Relaxed point defects in ZrHfO4 (P21)

Each is one defect in a periodic cell, named by the atoms that it adds and removes. Nearby atoms may have rearranged, and its site needn't be the most stable one. Unless it was free, the lattice is the bulk crystal's, which may come from another functional.

Hf in place of one O atom (Hf13O47Zr12, charge +5, atomic moments summing to 0.9 μB), loosely relaxed in r2SCAN:
72
Lattice="6.0009 -5.2043 -5.2423 6.0009 5.2043 -5.2423 3.3989 0 10.4789" pbc="T T T"
Hf 10.213 -0.201 -7.747
O 8.693 -1.41 -6.792
O 9.188 1.405 -6.578
Zr 7.722 0.124 -5.877
O 10.894 -0.881 -5.836
Zr 12.567 0.247 -5.4
Zr 9.752 -2.418 -5.057
O 6.262 -3.41 -4.716
O 8.151 -1.308 -4.141
O 7.97 1.309 -3.979
O 8.082 3.954 -3.964
Hf 6.504 -0.23 -3.574
O 5.335 3.453 -3.29
O 10.461 -1.676 -3.165
O 5.251 -1.711 -3.068
Hf 7.1 -2.98 -2.805
Hf 7.061 2.673 -2.666
Hf 9.36 -0.221 -2.368
Hf 3.831 -0.18 -2.281
O 5.916 -4.403 -2.17
O 5.705 1.01 -2.211
O 10.9 0.983 -2.123
O 7.468 -1.132 -1.753
O 12.718 -1.289 -1.451
O 2.424 -1.347 -1.371
O 7.739 3.996 -1.35
O 8.165 -3.755 -1.165
O 2.942 1.309 -1.174
O 8.107 1.414 -1.243
O 4.798 -0.809 -0.533
O 9.872 -0.843 -0.549
Zr 1.352 0.206 -0.171
Zr 6.599 0.237 -0.199
Zr 11.685 0.285 -0.228
Zr 3.683 -2.319 0.211
Zr 8.831 2.87 0.24
Zr 8.844 -2.415 0.316
O 5.342 -3.473 0.542
O 5.446 1.747 0.49
O 10.525 1.752 0.527
O 7.246 -1.245 1.17
O 12.315 -1.22 1.165
O 7.233 3.962 1.226
O 7.728 1.269 1.429
O 12.883 1.284 1.362
O 7.703 -3.908 1.458
O 2.61 1.243 1.452
O 4.442 -1.674 2.102
O 9.579 3.546 2.105
O 9.571 -1.656 2.26
Hf 6.158 -2.767 2.401
Hf 11.232 -2.845 2.42
Hf 6.165 2.421 2.383
Hf 11.28 2.445 2.351
Hf 8.34 -0.118 2.831
Hf 8.36 4.998 2.827
Hf 3.342 -0.17 2.862
O 4.995 0.94 3.132
O 10.042 1.017 3.139
O 6.886 -1.295 3.817
O 7.246 -3.842 4.013
O 7.308 1.398 4.022
O 4.045 -0.844 4.726
O 9.067 4.275 4.714
O 9.086 -0.553 5.029
Zr 5.733 0.226 5.028
Zr 7.891 -2.416 5.443
Zr 7.715 2.917 5.394
O 4.555 1.772 5.793
O 6.352 -1.252 6.492
O 6.859 1.277 6.682
O 4.055 0.888 8.385

Hf in place of one O atom (Hf13O47Zr12, charge -1, atomic moments summing to 0.7 μB), loosely relaxed in r2SCAN:
72
Lattice="6.0009 -5.2043 -5.2423 6.0009 5.2043 -5.2423 3.3989 0 10.4789" pbc="T T T"
Hf 10.166 -0.238 -7.713
O 11.916 0.718 -7.383
O 8.645 -1.388 -6.751
O 9.282 1.43 -6.572
O 10.922 -0.896 -5.787
Zr 7.737 0.24 -5.733
Zr 12.579 0.183 -5.435
Zr 9.639 -2.347 -4.996
O 6.245 -3.562 -4.69
O 6.248 1.657 -4.686
O 8.135 3.919 -4.002
O 8.438 1.183 -3.793
Hf 6.435 -0.265 -3.588
O 5.339 3.5 -3.171
O 10.391 -1.768 -3.07
O 5.214 -1.94 -2.942
Hf 7.042 -2.999 -2.805
Hf 7.056 2.494 -2.804
Hf 9.297 -0.197 -2.451
Hf 3.988 -0.215 -2.362
O 10.989 0.887 -2.167
O 5.734 1.037 -2.055
O 7.516 -1.194 -1.737
O 2.44 -1.389 -1.382
O 12.778 -1.359 -1.447
O 7.747 3.901 -1.407
O 8.186 -3.814 -1.185
O 2.944 1.322 -1.187
O 8.139 1.374 -1.188
O 4.815 -0.816 -0.48
O 9.9 -0.833 -0.512
Zr 1.437 0.184 -0.202
Zr 11.731 0.213 -0.228
Zr 6.578 0.264 -0.177
Zr 3.714 -2.369 0.211
Zr 8.856 -2.402 0.242
Zr 8.837 2.826 0.226
O 5.431 -3.463 0.522
O 10.573 1.766 0.45
O 5.437 1.735 0.565
O 7.253 -1.277 1.175
O 12.365 -1.281 1.18
O 7.232 3.916 1.227
O 12.86 1.218 1.375
O 7.744 -3.96 1.455
O 2.61 1.208 1.468
O 7.754 1.235 1.463
O 9.568 3.472 2.132
O 4.479 -1.721 2.154
O 9.564 -1.728 2.154
Hf 6.211 -2.821 2.414
Hf 11.266 -2.847 2.431
Hf 6.156 2.372 2.408
Hf 11.34 2.419 2.358
Hf 8.371 4.962 2.844
Hf 3.317 -0.228 2.865
Hf 8.431 -0.201 2.861
O 10.147 0.892 2.991
O 5.002 0.876 3.147
O 6.879 -1.322 3.825
O 7.286 -3.863 4.02
O 7.351 1.314 4.034
O 9.092 4.308 4.717
O 9.338 -0.885 4.782
O 4.019 -0.842 4.758
Zr 5.781 0.206 5.056
Zr 7.981 -2.35 5.518
Zr 7.948 2.78 5.457
O 4.544 1.749 5.754
O 6.269 -1.3 6.48
O 6.765 1.295 6.716
O 4.061 0.865 8.355

Zr in place of one O atom (Hf12O47Zr13, charge +2), loosely relaxed in r2SCAN:
72
Lattice="6.0009 -5.2043 -5.2423 6.0009 5.2043 -5.2423 3.3989 0 10.4789" pbc="T T T"
Hf 10.155 -0.219 -7.641
O 8.525 -1.298 -6.733
O 9.04 1.351 -6.437
O 10.837 -0.828 -5.741
Zr 12.621 0.199 -5.458
Zr 7.476 0.298 -5.457
Zr 9.743 -2.388 -5.037
O 6.365 1.834 -4.756
O 7.844 -1.54 -4.337
O 8.167 3.812 -3.955
O 8.6 1.111 -3.777
O 10.332 -1.724 -3.107
O 5.3 3.44 -3.078
O 5.25 -1.774 -3.036
Hf 7.019 -2.832 -2.825
Hf 7.023 2.371 -2.801
Hf 4.128 -0.228 -2.366
Hf 9.327 -0.163 -2.293
O 5.853 -4.35 -2.175
O 5.84 0.855 -2.121
O 11.039 0.881 -2.095
O 7.718 -1.333 -1.487
O 2.566 -1.365 -1.403
O 12.805 -1.319 -1.449
O 7.667 3.852 -1.414
O 8.17 -3.865 -1.199
O 8.181 1.348 -1.189
O 2.938 1.399 -1.203
O 4.83 -0.82 -0.452
O 9.985 -0.798 -0.397
Zr 1.519 0 -0.16
Zr 6.603 0.215 -0.21
Zr 11.759 0.236 -0.195
Zr 3.75 -2.425 0.247
Zr 8.811 -2.414 0.207
Zr 8.82 2.83 0.237
O 5.475 -3.455 0.515
O 5.443 1.769 0.5
O 10.591 1.805 0.507
O 7.282 -1.271 1.21
O 12.442 -1.262 1.166
O 7.225 3.945 1.221
O 7.767 -3.947 1.438
O 2.503 1.166 1.443
O 7.714 1.265 1.432
O 12.826 1.247 1.475
Hf 11.485 -2.83 2.153
O 4.472 -1.754 2.169
O 9.534 3.469 2.197
O 9.573 -1.798 2.264
Hf 6.199 -2.8 2.414
Hf 6.143 2.404 2.406
Hf 11.246 2.393 2.437
Hf 3.255 -0.244 2.848
Hf 8.353 -0.175 2.823
Hf 8.382 5.006 2.839
O 4.961 0.877 3.066
O 10.083 0.871 3.11
O 6.767 -1.32 3.81
O 7.296 1.362 3.975
O 7.396 -3.813 4.06
Zr 10.14 -2.525 4.327
O 3.959 -0.818 4.764
O 8.995 -0.764 4.79
O 9.077 4.427 4.794
Zr 5.729 0.198 4.964
Zr 8.003 2.812 5.407
Zr 7.733 -2.358 5.621
O 4.603 1.792 5.651
O 6.262 -1.199 6.549
O 6.981 1.208 6.604
O 4.116 0.901 8.339

Zr in place of one O atom (Hf12O47Zr13, charge +4), loosely relaxed in r2SCAN:
72
Lattice="6.0009 -5.2043 -5.2423 6.0009 5.2043 -5.2423 3.3989 0 10.4789" pbc="T T T"
Hf 10.19 -0.193 -7.642
O 8.51 -1.317 -6.723
O 9.049 1.325 -6.433
O 10.845 -0.816 -5.753
Zr 12.638 0.192 -5.464
Zr 7.511 0.32 -5.422
Zr 9.763 -2.371 -5.038
O 6.369 1.812 -4.743
O 7.855 -1.526 -4.327
O 8.181 3.79 -3.975
O 8.62 1.121 -3.768
O 5.248 -1.761 -3.082
O 10.32 -1.725 -3.116
O 5.288 3.425 -3.073
Hf 7.014 -2.774 -2.79
Hf 7.022 2.368 -2.786
Hf 4.157 -0.218 -2.378
Hf 9.327 -0.162 -2.284
O 5.858 -4.322 -2.198
O 5.847 0.85 -2.121
O 11.03 0.879 -2.095
O 7.704 -1.327 -1.463
O 2.574 -1.396 -1.394
O 12.821 -1.317 -1.446
O 7.664 3.861 -1.43
O 8.175 -3.85 -1.223
O 8.173 1.346 -1.18
O 2.929 1.398 -1.249
O 4.818 -0.82 -0.466
O 9.993 -0.83 -0.393
Zr 1.583 -0.108 -0.198
Zr 6.6 0.214 -0.196
Zr 11.74 0.241 -0.205
Zr 8.792 -2.419 0.217
Zr 8.811 2.831 0.233
Zr 3.796 -2.459 0.256
O 5.514 -3.452 0.516
O 5.427 1.756 0.507
O 10.585 1.801 0.519
O 7.301 -1.273 1.235
O 12.467 -1.249 1.152
O 7.219 3.944 1.219
O 2.346 1.172 1.34
O 7.709 1.272 1.434
O 7.785 -3.951 1.45
O 12.832 1.267 1.469
Hf 11.56 -2.78 2.078
O 4.485 -1.736 2.161
O 9.546 3.507 2.195
O 9.607 -1.795 2.311
Hf 6.196 -2.798 2.423
Hf 6.138 2.41 2.402
Hf 11.216 2.371 2.439
Hf 3.245 -0.243 2.84
Hf 8.341 -0.163 2.824
Hf 8.345 4.997 2.849
O 4.92 0.911 3.076
O 10.064 0.885 3.146
O 10.054 -4.265 3.274
O 6.765 -1.308 3.837
O 7.283 1.354 3.974
O 7.36 -3.801 4.07
Zr 10.184 -2.545 4.293
O 9.057 -0.868 4.745
O 3.947 -0.827 4.727
O 9.113 4.424 4.813
Zr 5.694 0.206 4.944
Zr 8.039 2.803 5.387
Zr 7.655 -2.345 5.6
O 4.563 1.749 5.731
O 6.256 -1.183 6.546
O 6.988 1.219 6.574

Zr in place of one O atom (Hf12O47Zr13, charge +6), loosely relaxed in r2SCAN:
72
Lattice="6.0009 -5.2043 -5.2423 6.0009 5.2043 -5.2423 3.3989 0 10.4789" pbc="T T T"
Hf 10.2 -0.215 -7.747
O 8.659 -1.376 -6.784
O 9.162 1.391 -6.574
Zr 7.678 0.178 -5.975
O 10.898 -0.908 -5.837
Zr 12.562 0.216 -5.371
Zr 9.753 -2.393 -5.028
O 6.288 -3.378 -4.686
O 7.501 1.458 -4.277
O 8.281 -1.022 -4.137
O 8.111 3.992 -3.942
Zr 6.509 -0.243 -3.442
O 5.3 3.457 -3.273
O 10.473 -1.743 -3.119
O 5.23 -1.715 -3.027
Hf 7.065 -3.034 -2.752
Hf 7.02 2.718 -2.705
Hf 9.432 -0.285 -2.287
Hf 3.789 -0.158 -2.281
O 5.671 1.009 -2.169
O 5.903 -4.434 -2.142
O 10.945 0.938 -2.121
O 7.482 -1.205 -1.715
O 2.416 -1.343 -1.372
O 12.742 -1.304 -1.438
O 8.107 1.363 -1.378
O 7.743 3.981 -1.343
O 2.943 1.341 -1.163
O 8.162 -3.801 -1.144
O 9.905 -0.866 -0.479
O 4.79 -0.789 -0.522
Zr 1.356 0.224 -0.165
Zr 6.596 0.245 -0.189
Zr 11.73 0.278 -0.2
Zr 3.7 -2.288 0.204
Zr 8.842 2.864 0.207
Zr 8.832 -2.449 0.329
O 5.332 -3.479 0.539
O 5.45 1.755 0.486
O 10.559 1.782 0.478
O 7.234 -1.246 1.177
O 12.328 -1.234 1.175
O 7.24 3.944 1.232
O 7.747 1.261 1.375
O 12.897 1.287 1.378
O 7.694 -3.917 1.475
O 2.602 1.298 1.478
O 4.43 -1.704 2.113
O 9.577 3.541 2.081
O 9.552 -1.685 2.274
Hf 11.279 2.479 2.315
Hf 6.153 -2.778 2.414
Hf 11.229 -2.839 2.411
Hf 6.193 2.412 2.383
Hf 8.311 -0.142 2.777
Hf 8.371 4.995 2.834
Hf 3.352 -0.163 2.87
O 10.042 0.978 3.029
O 5.035 0.906 3.113
O 6.91 -1.301 3.824
O 7.274 -3.843 4.031
O 7.353 1.378 4.003
O 4.056 -0.843 4.719
O 9.083 4.282 4.727
Zr 5.742 0.229 5.018
O 9.171 -0.586 5.083
Zr 7.911 -2.407 5.442
Zr 7.746 2.899 5.387
O 4.552 1.758 5.793
O 6.362 -1.244 6.486
O 6.863 1.278 6.676
O 4.07 0.882 8.391

Zr in place of one O atom (Hf12O47Zr13, charge -2), loosely relaxed in r2SCAN:
72
Lattice="6.0009 -5.2043 -5.2423 6.0009 5.2043 -5.2423 3.3989 0 10.4789" pbc="T T T"
Hf 10.159 -0.245 -7.696
O 11.921 0.697 -7.404
O 8.612 -1.381 -6.767
O 9.269 1.426 -6.59
O 10.935 -0.894 -5.796
Zr 7.735 0.243 -5.7
Zr 12.579 0.178 -5.454
Zr 9.594 -2.29 -4.951
O 6.245 -3.553 -4.704
O 6.246 1.688 -4.711
O 8.124 3.927 -4.009
O 8.436 1.239 -3.783
Zr 6.545 -0.273 -3.479
O 5.319 3.501 -3.184
O 10.395 -1.788 -3.037
O 5.185 -1.951 -2.925
Hf 7.051 -3.002 -2.804
Hf 7.028 2.488 -2.808
Hf 9.293 -0.195 -2.474
Hf 4.015 -0.208 -2.343
O 11.013 0.876 -2.177
O 5.692 1.074 -1.997
O 7.57 -1.267 -1.643
O 2.447 -1.377 -1.404
O 12.79 -1.355 -1.449
O 7.758 3.877 -1.414
O 8.221 -3.849 -1.203
O 2.942 1.332 -1.197
O 8.129 1.352 -1.18
O 4.797 -0.815 -0.453
O 9.928 -0.826 -0.5
Zr 1.455 0.191 -0.21
Zr 11.73 0.206 -0.236
Zr 6.55 0.281 -0.153
Zr 3.696 -2.4 0.224
Zr 8.825 -2.373 0.202
Zr 8.826 2.813 0.218
O 10.588 1.781 0.435
O 5.44 -3.456 0.507
O 5.427 1.757 0.577
O 7.245 -1.267 1.196
O 12.361 -1.287 1.173
O 7.236 3.913 1.235
O 7.747 -3.955 1.446
O 12.862 1.213 1.367
O 2.605 1.189 1.459
O 7.759 1.236 1.474
O 9.56 -1.726 2.14
O 9.585 3.484 2.114
O 4.466 -1.747 2.166
Hf 11.344 2.417 2.347
Hf 6.208 -2.821 2.407
Hf 11.271 -2.842 2.412
Hf 6.146 2.375 2.407
Hf 3.298 -0.234 2.849
Hf 8.378 4.967 2.832
Hf 8.433 -0.209 2.869
O 10.151 0.899 2.988
O 5.006 0.846 3.129
O 6.878 -1.333 3.823
O 7.306 -3.862 4.019
O 7.331 1.31 4.039
O 9.101 4.319 4.704
O 9.29 -0.875 4.8
O 4.007 -0.842 4.762
Zr 5.744 0.215 5.046
Zr 7.956 2.783 5.444
Zr 7.993 -2.373 5.504
O 4.536 1.759 5.731
O 6.327 -1.283 6.457
O 6.778 1.272 6.699
O 4.062 0.874 8.34

Zr in place of one O atom (Hf12O47Zr13, charge -4), loosely relaxed in r2SCAN:
72
Lattice="6.0009 -5.2043 -5.2423 6.0009 5.2043 -5.2423 3.3989 0 10.4789" pbc="T T T"
Hf 10.158 -0.237 -7.694
O 11.913 0.707 -7.413
O 8.61 -1.395 -6.772
O 9.272 1.424 -6.579
O 10.956 -0.904 -5.819
Zr 7.745 0.221 -5.684
Zr 12.594 0.189 -5.459
Zr 9.629 -2.308 -4.967
O 6.26 -3.543 -4.711
O 6.239 1.692 -4.717
O 8.098 3.928 -4.004
O 8.418 1.219 -3.781
Zr 6.523 -0.285 -3.469
O 5.32 3.51 -3.195
O 10.42 -1.792 -3.063
O 5.183 -1.968 -2.922
Hf 7.089 -3.005 -2.807
Hf 7.021 2.476 -2.806
Hf 9.32 -0.204 -2.489
Hf 4.018 -0.205 -2.332
O 11.027 0.854 -2.201
O 5.676 1.089 -2.007
O 7.578 -1.284 -1.658
O 12.823 -1.365 -1.47
O 2.44 -1.383 -1.387
O 7.74 3.87 -1.413
O 8.22 -3.87 -1.213
O 2.933 1.327 -1.204
O 8.167 1.369 -1.211
O 10.019 -0.84 -0.56
O 4.817 -0.852 -0.47
Zr 11.721 0.197 -0.264
Zr 1.456 0.199 -0.212
Zr 6.631 0.218 -0.186
Zr 3.698 -2.394 0.239
Zr 8.715 -2.277 0.2
Zr 8.832 2.801 0.22
O 10.608 1.808 0.433
O 5.429 -3.468 0.512
O 5.485 1.758 0.574
O 12.366 -1.277 1.177
O 7.251 3.921 1.224
O 7.06 -1.262 1.325
O 7.743 -3.974 1.441
O 2.649 1.184 1.434
O 12.865 1.218 1.379
O 7.812 1.278 1.488
O 9.518 -1.71 2.13
O 9.589 3.478 2.134
O 4.41 -1.796 2.206
Hf 6.23 -2.817 2.419
Hf 11.242 -2.83 2.376
Hf 6.151 2.342 2.386
Hf 11.343 2.411 2.359
Hf 8.367 4.969 2.819
Hf 3.283 -0.235 2.862
Hf 8.406 -0.198 2.868
O 10.161 0.882 2.989
O 4.995 0.835 3.137
O 6.872 -1.329 3.883
O 7.334 -3.852 4.012
O 7.329 1.306 4.044
O 9.105 4.327 4.707
O 9.304 -0.881 4.803
O 3.976 -0.821 4.792
Zr 5.71 0.248 5.069
Zr 7.949 2.795 5.439
Zr 7.978 -2.358 5.528
O 4.538 1.812 5.708
O 6.308 -1.262 6.492
O 6.775 1.29 6.706
O 4.061 0.876 8.327

Zr in place of one O atom (Hf12O47Zr13, charge +3, atomic moments summing to 0.7 μB), loosely relaxed in r2SCAN:
72
Lattice="6.0009 -5.2043 -5.2423 6.0009 5.2043 -5.2423 3.3989 0 10.4789" pbc="T T T"
Hf 10.168 -0.211 -7.64
O 8.51 -1.309 -6.726
O 9.038 1.333 -6.432
O 10.839 -0.824 -5.748
Zr 12.628 0.196 -5.46
Zr 7.489 0.294 -5.438
Zr 9.749 -2.38 -5.035
O 6.363 1.815 -4.754
O 7.84 -1.555 -4.333
O 8.174 3.797 -3.968
O 8.604 1.105 -3.774
O 5.247 -1.764 -3.065
O 10.327 -1.721 -3.109
O 5.297 3.435 -3.079
Hf 7.021 -2.799 -2.794
Hf 7.022 2.37 -2.796
Hf 4.14 -0.222 -2.369
Hf 9.334 -0.157 -2.283
O 5.851 -4.335 -2.19
O 5.842 0.856 -2.119
O 11.045 0.882 -2.089
O 7.714 -1.327 -1.474
O 2.571 -1.38 -1.399
O 12.816 -1.314 -1.447
O 7.665 3.857 -1.423
O 8.167 -3.853 -1.203
O 8.179 1.349 -1.185
O 2.939 1.401 -1.224
O 4.829 -0.824 -0.46
O 9.988 -0.801 -0.389
Zr 1.554 -0.044 -0.177
Zr 6.6 0.22 -0.203
Zr 11.756 0.235 -0.196
Zr 3.768 -2.439 0.248
Zr 8.803 -2.411 0.215
Zr 8.818 2.829 0.236
O 5.488 -3.457 0.518
O 5.435 1.765 0.506
O 10.597 1.808 0.513
O 7.287 -1.268 1.224
O 12.454 -1.255 1.163
O 7.224 3.945 1.219
O 7.772 -3.947 1.442
O 2.441 1.163 1.419
O 7.714 1.268 1.433
O 12.835 1.262 1.473
Hf 11.512 -2.81 2.121
O 4.476 -1.747 2.166
O 9.532 3.473 2.203
O 9.584 -1.805 2.282
Hf 6.198 -2.796 2.415
Hf 6.144 2.408 2.405
Hf 11.226 2.38 2.447
Hf 3.248 -0.243 2.841
Hf 8.349 -0.174 2.824
Hf 8.374 5.005 2.836
O 4.943 0.892 3.068
O 10.074 0.872 3.13
O 6.757 -1.311 3.829
O 7.294 1.358 3.975
O 7.403 -3.796 4.068
Zr 10.165 -2.571 4.309
O 3.948 -0.814 4.754
O 9.029 -0.843 4.759
O 9.091 4.446 4.807
Zr 5.705 0.214 4.953
Zr 8.02 2.813 5.398
Zr 7.665 -2.338 5.61
O 4.594 1.796 5.667
O 6.252 -1.183 6.551
O 6.98 1.218 6.59
O 4.114 0.897 8.361

Zr in place of one O atom (Hf12O47Zr13, charge +1, atomic moments summing to 0.7 μB), loosely relaxed in r2SCAN:
72
Lattice="6.0009 -5.2043 -5.2423 6.0009 5.2043 -5.2423 3.3989 0 10.4789" pbc="T T T"
Hf 10.152 -0.216 -7.652
O 8.567 -1.271 -6.73
O 9.062 1.378 -6.451
O 10.85 -0.822 -5.737
Zr 12.619 0.198 -5.453
Zr 7.48 0.334 -5.459
Zr 9.738 -2.386 -5.041
O 6.378 1.88 -4.76
O 7.902 -1.452 -4.26
O 8.167 3.838 -3.952
O 8.604 1.158 -3.783
O 10.356 -1.734 -3.111
O 5.292 3.436 -3.07
O 5.233 -1.804 -3.03
Hf 6.997 -2.829 -2.824
Hf 7.021 2.381 -2.802
Hf 4.13 -0.233 -2.393
Hf 9.283 -0.198 -2.339
O 5.867 -4.365 -2.174
O 5.853 0.843 -2.142
O 10.963 0.874 -2.12
O 7.689 -1.346 -1.47
O 12.799 -1.346 -1.453
O 2.561 -1.35 -1.412
O 7.67 3.852 -1.412
O 8.176 -3.872 -1.193
O 8.172 1.339 -1.189
O 2.964 1.39 -1.24
O 4.832 -0.815 -0.463
O 9.961 -0.833 -0.439
Zr 1.506 0.023 -0.164
Zr 6.609 0.205 -0.208
Zr 11.723 0.216 -0.205
Zr 3.745 -2.403 0.241
Zr 8.81 -2.421 0.217
Zr 8.818 2.824 0.239
O 5.472 -3.448 0.508
O 5.449 1.762 0.491
O 10.569 1.784 0.511
O 7.288 -1.283 1.222
O 12.432 -1.276 1.159
O 7.228 3.939 1.22
O 2.519 1.19 1.439
O 7.724 1.247 1.44
O 7.762 -3.949 1.451
O 12.821 1.227 1.461
Hf 11.462 -2.841 2.174
O 4.475 -1.736 2.161
O 9.541 3.48 2.194
O 9.626 -1.76 2.254
Hf 6.176 -2.823 2.423
Hf 6.152 2.388 2.402
Hf 11.271 2.405 2.418
Hf 8.379 -0.2 2.847
Hf 3.255 -0.235 2.851
Hf 8.38 5.012 2.86
O 4.962 0.877 3.072
O 10.095 0.89 3.112
O 6.78 -1.336 3.8
O 7.251 -3.887 4.039
O 7.297 1.351 3.977
Zr 10.22 -2.463 4.415
O 3.969 -0.84 4.752
O 9.061 4.435 4.81
O 9.01 -0.694 4.856
Zr 5.748 0.179 4.972
Zr 7.989 2.807 5.409
Zr 7.781 -2.406 5.556
O 4.584 1.749 5.675
O 6.267 -1.21 6.525
O 6.982 1.207 6.591
O 4.089 0.917 8.384

Zr in place of one O atom (Hf12O47Zr13, charge +5, atomic moments summing to 0.8 μB), loosely relaxed in r2SCAN:
72
Lattice="6.0009 -5.2043 -5.2423 6.0009 5.2043 -5.2423 3.3989 0 10.4789" pbc="T T T"
Hf 10.222 -0.205 -7.751
O 8.688 -1.402 -6.791
O 9.182 1.395 -6.583
Zr 7.721 0.127 -5.879
O 10.894 -0.884 -5.838
Zr 12.566 0.245 -5.397
Zr 9.757 -2.417 -5.049
O 6.265 -3.397 -4.716
O 8.176 -1.272 -4.131
O 7.959 1.362 -4.029
O 8.085 3.981 -3.956
Zr 6.475 -0.204 -3.586
O 5.338 3.453 -3.296
O 10.47 -1.682 -3.157
O 5.232 -1.722 -3.063
Hf 7.093 -2.973 -2.801
Hf 7.062 2.683 -2.667
Hf 9.363 -0.236 -2.355
Hf 3.827 -0.183 -2.266
O 5.916 -4.401 -2.168
O 5.699 1.036 -2.17
O 10.901 0.974 -2.124
O 7.472 -1.149 -1.731
O 2.419 -1.351 -1.365
O 12.723 -1.292 -1.45
O 8.117 1.408 -1.26
O 7.739 3.996 -1.344
O 8.164 -3.762 -1.164
O 2.939 1.314 -1.17
O 9.88 -0.851 -0.542
O 4.795 -0.809 -0.524
Zr 1.35 0.216 -0.164
Zr 6.6 0.237 -0.199
Zr 11.688 0.28 -0.229
Zr 3.673 -2.321 0.221
Zr 8.832 2.868 0.237
Zr 8.839 -2.42 0.314
O 5.335 -3.475 0.541
O 5.446 1.744 0.501
O 10.53 1.755 0.52
O 7.244 -1.249 1.175
O 12.317 -1.226 1.167
O 7.234 3.959 1.226
O 7.734 1.266 1.422
O 12.882 1.276 1.362
O 7.701 -3.91 1.457
O 2.611 1.265 1.456
O 4.431 -1.681 2.11
O 9.577 3.54 2.105
O 9.572 -1.662 2.252
Hf 11.28 2.446 2.346
Hf 6.151 -2.772 2.4
Hf 11.234 -2.847 2.416
Hf 6.172 2.417 2.385
Hf 8.337 -0.131 2.826
Hf 8.361 4.997 2.825
Hf 3.337 -0.16 2.863
O 5 0.935 3.132
O 10.05 1.005 3.129
O 6.875 -1.3 3.814
O 7.247 -3.845 4.01
O 7.318 1.394 4.021
O 4.042 -0.839 4.728
O 9.068 4.28 4.714
O 9.091 -0.588 4.98
Zr 5.736 0.224 5.027
Zr 7.886 -2.42 5.438
Zr 7.719 2.917 5.391
O 4.559 1.77 5.791
O 6.35 -1.253 6.493
O 6.874 1.271 6.682
O 4.057 0.887 8.382

Zr in place of one O atom (Hf12O47Zr13, charge -1, atomic moments summing to 0.7 μB), loosely relaxed in r2SCAN:
72
Lattice="6.0009 -5.2043 -5.2423 6.0009 5.2043 -5.2423 3.3989 0 10.4789" pbc="T T T"
Hf 10.158 -0.246 -7.706
O 11.904 0.706 -7.385
O 8.607 -1.376 -6.755
O 9.255 1.433 -6.587
O 10.892 -0.881 -5.775
Zr 7.712 0.266 -5.747
Zr 12.568 0.171 -5.44
Zr 9.595 -2.328 -4.972
O 6.249 -3.56 -4.697
O 6.257 1.687 -4.718
O 8.132 3.916 -4.011
O 8.47 1.196 -3.821
Zr 6.565 -0.274 -3.473
O 5.326 3.494 -3.172
O 10.397 -1.764 -3.055
O 5.183 -1.946 -2.927
Hf 7.039 -3.006 -2.801
Hf 7.038 2.471 -2.827
Hf 9.3 -0.206 -2.428
Hf 4.027 -0.204 -2.349
O 11.008 0.884 -2.166
O 5.704 1.065 -1.998
O 7.568 -1.273 -1.631
O 2.458 -1.372 -1.409
O 12.791 -1.354 -1.449
O 7.737 3.873 -1.41
O 8.189 -3.852 -1.182
O 2.949 1.328 -1.195
O 8.138 1.348 -1.19
O 4.805 -0.812 -0.459
O 9.93 -0.83 -0.487
Zr 1.451 0.182 -0.211
Zr 11.741 0.209 -0.233
Zr 6.555 0.277 -0.155
Zr 3.71 -2.387 0.216
Zr 8.829 -2.385 0.218
Zr 8.831 2.813 0.215
O 10.587 1.78 0.437
O 5.443 -3.451 0.509
O 5.42 1.75 0.578
O 7.249 -1.266 1.193
O 12.367 -1.287 1.178
O 7.239 3.912 1.227
O 7.741 -3.957 1.447
O 12.866 1.215 1.365
O 2.6 1.189 1.464
O 7.75 1.245 1.466
O 9.591 3.495 2.105
O 4.469 -1.735 2.158
O 9.56 -1.728 2.15
Hf 11.347 2.429 2.333
Hf 6.206 -2.818 2.413
Hf 11.271 -2.842 2.411
Hf 6.143 2.378 2.411
Hf 8.382 4.967 2.834
Hf 3.295 -0.236 2.855
Hf 8.425 -0.205 2.859
O 10.13 0.919 2.981
O 4.99 0.866 3.135
O 6.878 -1.329 3.824
O 7.31 -3.861 4.021
O 7.325 1.312 4.035
O 9.103 4.314 4.707
O 9.289 -0.866 4.806
O 4.007 -0.846 4.753
Zr 5.743 0.213 5.042
Zr 7.957 2.779 5.448
Zr 8.001 -2.378 5.497
O 4.534 1.757 5.739
O 6.343 -1.281 6.449
O 6.782 1.268 6.696
O 4.068 0.873 8.347
